Relaxed structures: P63/mmc WSe2(0001) on F-43m InAs(110)

11 cells of WSe2(0001) on 4 of InAs(110), with [5-4-10] along [1-10]; the film is strained by +3.8% and −2.6% in the plane and +0.1% along its normal. The learned potential PET-MAD placed the film on the substrate, for up to three pairs of terminations. DFT then relaxed up to 6 Å on each side of the interface, with the rest of the substrate held and the rest of the film rigid, and the same atoms of each slab alone.

The interface (44 As, 44 In, 88 Se and 44 W atoms), relaxed in r2SCAN+rVV10:
220
Lattice="8.6093 0 0 0 12.1754 0 0 0 61.44" pbc="T T F"
As 2.158 1.722 6.562
As 6.462 1.722 6.562
As 2.158 7.81 6.562
As 6.462 7.81 6.562
In 0.003 0.433 7.294
In 4.308 0.433 7.294
In 0.003 6.521 7.294
In 4.308 6.521 7.294
In 2.162 3.034 8.873
In 6.467 3.034 8.873
In 2.162 9.122 8.873
In 6.467 9.122 8.873
As 0.009 4.554 8.996
As 4.314 4.554 8.996
As 0.009 10.642 8.996
As 4.314 10.642 8.996
In 0.003 0.021 11.148
In 4.308 0.021 11.148
As 2.156 1.553 11.089
As 6.461 1.553 11.089
In 0.003 6.109 11.148
In 4.308 6.109 11.148
As 2.156 7.641 11.089
As 6.461 7.641 11.089
In 2.152 3.044 13.265
In 6.457 3.044 13.265
As 0 4.566 13.265
As 4.305 4.566 13.265
In 2.152 9.132 13.265
In 6.457 9.132 13.265
As 0 10.653 13.265
As 4.305 10.653 13.265
In 0 0 15.417
In 4.305 0 15.417
As 2.152 1.522 15.417
As 6.457 1.522 15.417
In 0 6.088 15.417
In 4.305 6.088 15.417
As 2.152 7.61 15.417
As 6.457 7.61 15.417
In 2.152 3.044 17.57
In 6.457 3.044 17.57
As 0 4.566 17.57
As 4.305 4.566 17.57
In 2.152 9.132 17.57
In 6.457 9.132 17.57
As 0 10.653 17.57
As 4.305 10.653 17.57
In 0 0 19.722
In 4.305 0 19.722
As 2.152 1.522 19.722
As 6.457 1.522 19.722
In 0 6.088 19.722
In 4.305 6.088 19.722
As 2.152 7.61 19.722
As 6.457 7.61 19.722
In 2.152 3.044 21.874
In 6.457 3.044 21.874
As 0 4.566 21.874
As 4.305 4.566 21.874
In 2.152 9.132 21.874
In 6.457 9.132 21.874
As 0 10.653 21.874
As 4.305 10.653 21.874
In 4.307 0.027 23.991
In 8.606 0.024 23.995
As 2.151 1.551 24.047
As 6.456 1.557 24.047
In 4.3 6.09 24.008
In 8.593 6.087 24.008
As 2.141 7.607 24.02
As 6.447 7.623 24.038
As 4.294 10.624 26.117
As 8.604 10.629 26.128
As 4.289 4.561 26.177
As 8.595 4.552 26.173
In 2.148 9.099 26.207
In 6.453 9.107 26.243
In 2.137 3.023 26.267
In 6.434 3.022 26.273
In 4.245 0.382 27.85
In 8.572 0.393 27.861
In 0.02 6.527 27.875
In 4.317 6.522 27.899
As 6.402 1.666 28.546
As 2.166 7.859 28.542
As 2.107 1.699 28.564
As 6.48 7.831 28.562
Se 0.474 0.499 31.733
Se 3.626 1.61 31.741
Se 1.26 3.828 31.738
Se 4.394 4.933 31.738
Se 7.527 6.029 31.747
Se 8.306 9.348 31.724
Se 2.825 10.458 31.725
Se 5.953 11.568 31.731
Se 6.745 2.731 31.759
Se 2.039 7.123 31.775
Se 5.16 8.245 31.751
W 2.331 0.137 33.384
W 5.468 1.247 33.4
W 8.593 2.353 33.398
W 3.109 3.457 33.394
W 6.239 4.568 33.41
W 0.759 5.665 33.419
W 3.892 6.776 33.414
W 7.022 7.888 33.393
W 1.542 8.992 33.395
W 4.67 10.1 33.395
W 7.804 11.199 33.388
Se 0.48 0.493 35.044
Se 3.612 1.603 35.049
Se 2.822 10.466 35.049
Se 6.746 2.714 35.064
Se 1.265 3.811 35.064
Se 4.387 4.921 35.063
Se 7.516 6.042 35.065
Se 2.04 7.147 35.07
Se 5.176 8.255 35.06
Se 8.303 9.355 35.05
Se 5.96 11.566 35.05
Se 2.383 0.134 38.273
Se 5.513 1.241 38.273
Se 0.035 2.348 38.273
Se 3.166 3.455 38.273
Se 6.296 4.561 38.273
Se 0.818 5.668 38.273
Se 3.948 6.775 38.273
Se 7.079 7.882 38.273
Se 1.6 8.989 38.273
Se 4.731 10.096 38.273
Se 7.861 11.203 38.273
W 0.534 0.498 39.933
W 3.665 1.605 39.933
W 6.796 2.711 39.933
W 1.317 3.818 39.933
W 4.448 4.925 39.933
W 7.578 6.032 39.933
W 2.1 7.139 39.933
W 5.23 8.246 39.933
W 8.361 9.352 39.933
W 2.882 10.459 39.933
W 6.013 11.566 39.933
Se 2.382 0.132 41.592
Se 5.512 1.239 41.592
Se 0.034 2.346 41.592
Se 3.164 3.453 41.592
Se 6.295 4.56 41.592
Se 0.816 5.667 41.592
Se 3.947 6.774 41.592
Se 7.078 7.88 41.592
Se 1.599 8.987 41.592
Se 4.73 10.094 41.592
Se 7.86 11.201 41.592
Se 0.535 0.49 44.833
Se 3.666 1.597 44.833
Se 6.796 2.704 44.833
Se 1.318 3.811 44.833
Se 4.449 4.918 44.833
Se 7.579 6.025 44.833
Se 2.1 7.132 44.833
Se 5.231 8.238 44.833
Se 8.362 9.345 44.833
Se 2.883 10.452 44.833
Se 6.014 11.559 44.833
W 2.384 0.127 46.492
W 5.514 1.234 46.492
W 0.036 2.341 46.492
W 3.167 3.448 46.492
W 6.297 4.554 46.492
W 0.819 5.661 46.492
W 3.949 6.768 46.492
W 7.08 7.875 46.492
W 1.601 8.982 46.492
W 4.732 10.089 46.492
W 7.862 11.196 46.492
Se 0.537 0.491 48.151
Se 3.667 1.598 48.151
Se 6.798 2.705 48.151
Se 1.319 3.812 48.151
Se 4.45 4.919 48.151
Se 7.581 6.026 48.151
Se 2.102 7.133 48.151
Se 5.233 8.239 48.151
Se 8.363 9.346 48.151
Se 2.885 10.453 48.151
Se 6.015 11.56 48.151
Se 2.417 0.159 51.484
Se 5.548 1.265 51.484
Se 0.069 2.372 51.484
Se 3.2 3.479 51.484
Se 6.331 4.586 51.484
Se 0.852 5.693 51.484
Se 3.983 6.8 51.484
Se 7.113 7.907 51.484
Se 1.635 9.013 51.484
Se 4.765 10.12 51.484
Se 7.896 11.227 51.484
W 0.566 0.521 53.137
W 3.696 1.628 53.137
W 6.827 2.735 53.137
W 1.349 3.842 53.137
W 4.479 4.948 53.137
W 7.61 6.055 53.137
W 2.131 7.162 53.137
W 5.262 8.269 53.137
W 8.393 9.376 53.137
W 2.914 10.483 53.137
W 6.045 11.59 53.137
Se 2.416 0.156 54.794
Se 5.546 1.262 54.794
Se 0.068 2.369 54.794
Se 3.198 3.476 54.794
Se 6.329 4.583 54.794
Se 0.85 5.69 54.794
Se 3.981 6.797 54.794
Se 7.112 7.904 54.794
Se 1.633 9.011 54.794
Se 4.764 10.117 54.794
Se 7.894 11.224 54.794

The strained slab of P63/mmc WSe2(0001) alone (88 Se and 44 W atoms), relaxed in r2SCAN+rVV10:
132
Lattice="8.6093 0 0 0 12.1754 0 0 0 38.4" pbc="T T F"
Se 0.481 0.501 7.638
Se 3.612 1.607 7.638
Se 6.743 2.714 7.638
Se 1.264 3.821 7.638
Se 4.395 4.928 7.638
Se 7.525 6.035 7.638
Se 2.047 7.142 7.638
Se 5.178 8.248 7.638
Se 8.308 9.355 7.638
Se 2.829 10.462 7.638
Se 5.96 11.569 7.638
W 2.33 0.138 9.296
W 5.461 1.244 9.296
W 8.591 2.351 9.296
W 3.113 3.458 9.296
W 6.243 4.565 9.295
W 0.765 5.672 9.295
W 3.895 6.779 9.296
W 7.026 7.886 9.296
W 1.547 8.993 9.296
W 4.678 10.099 9.295
W 7.809 11.206 9.295
Se 0.482 0.501 10.955
Se 3.612 1.608 10.955
Se 6.743 2.715 10.955
Se 1.264 3.821 10.955
Se 4.395 4.928 10.955
Se 7.526 6.035 10.955
Se 2.047 7.142 10.955
Se 5.178 8.249 10.955
Se 8.308 9.356 10.955
Se 2.83 10.463 10.955
Se 5.96 11.569 10.955
Se 2.35 0.181 14.263
Se 5.481 1.287 14.263
Se 0.002 2.394 14.263
Se 3.133 3.501 14.263
Se 6.264 4.608 14.263
Se 0.785 5.715 14.263
Se 3.916 6.822 14.263
Se 7.046 7.929 14.263
Se 1.568 9.035 14.263
Se 4.698 10.142 14.263
Se 7.829 11.249 14.263
W 0.502 0.544 15.923
W 3.632 1.651 15.923
W 6.763 2.758 15.923
W 1.284 3.865 15.923
W 4.415 4.972 15.923
W 7.546 6.078 15.923
W 2.067 7.185 15.923
W 5.198 8.292 15.923
W 8.328 9.399 15.923
W 2.85 10.506 15.923
W 5.98 11.613 15.923
Se 2.349 0.179 17.582
Se 5.48 1.286 17.582
Se 0.001 2.392 17.582
Se 3.132 3.499 17.582
Se 6.262 4.606 17.582
Se 0.784 5.713 17.582
Se 3.914 6.82 17.582
Se 7.045 7.927 17.582
Se 1.566 9.034 17.582
Se 4.697 10.14 17.582
Se 7.828 11.247 17.582
Se 0.503 0.537 20.823
Se 3.633 1.644 20.823
Se 6.764 2.751 20.823
Se 1.285 3.857 20.823
Se 4.416 4.964 20.823
Se 7.547 6.071 20.823
Se 2.068 7.178 20.823
Se 5.199 8.285 20.823
Se 8.329 9.392 20.823
Se 2.851 10.499 20.823
Se 5.981 11.605 20.823
W 2.351 0.173 22.482
W 5.482 1.28 22.482
W 0.003 2.387 22.482
W 3.134 3.494 22.482
W 6.265 4.601 22.482
W 0.786 5.708 22.482
W 3.917 6.815 22.482
W 7.047 7.921 22.482
W 1.569 9.028 22.482
W 4.699 10.135 22.482
W 7.83 11.242 22.482
Se 0.504 0.538 24.141
Se 3.635 1.645 24.141
Se 6.765 2.752 24.141
Se 1.287 3.858 24.141
Se 4.417 4.965 24.141
Se 7.548 6.072 24.141
Se 2.069 7.179 24.141
Se 5.2 8.286 24.141
Se 8.331 9.393 24.141
Se 2.852 10.499 24.141
Se 5.983 11.606 24.141
Se 2.385 0.205 27.474
Se 5.516 1.312 27.474
Se 0.037 2.419 27.474
Se 3.167 3.526 27.474
Se 6.298 4.632 27.474
Se 0.819 5.739 27.474
Se 3.95 6.846 27.474
Se 7.081 7.953 27.474
Se 1.602 9.06 27.474
Se 4.733 10.167 27.474
Se 7.863 11.274 27.474
W 0.533 0.567 29.127
W 3.664 1.674 29.127
W 6.795 2.781 29.127
W 1.316 3.888 29.127
W 4.447 4.995 29.127
W 7.577 6.102 29.127
W 2.099 7.209 29.127
W 5.229 8.315 29.127
W 8.36 9.422 29.127
W 2.881 10.529 29.127
W 6.012 11.636 29.127
Se 2.383 0.202 30.784
Se 5.514 1.309 30.784
Se 0.035 2.416 30.784
Se 3.166 3.523 30.784
Se 6.297 4.63 30.784
Se 0.818 5.736 30.784
Se 3.949 6.843 30.784
Se 7.079 7.95 30.784
Se 1.601 9.057 30.784
Se 4.731 10.164 30.784
Se 7.862 11.271 30.784
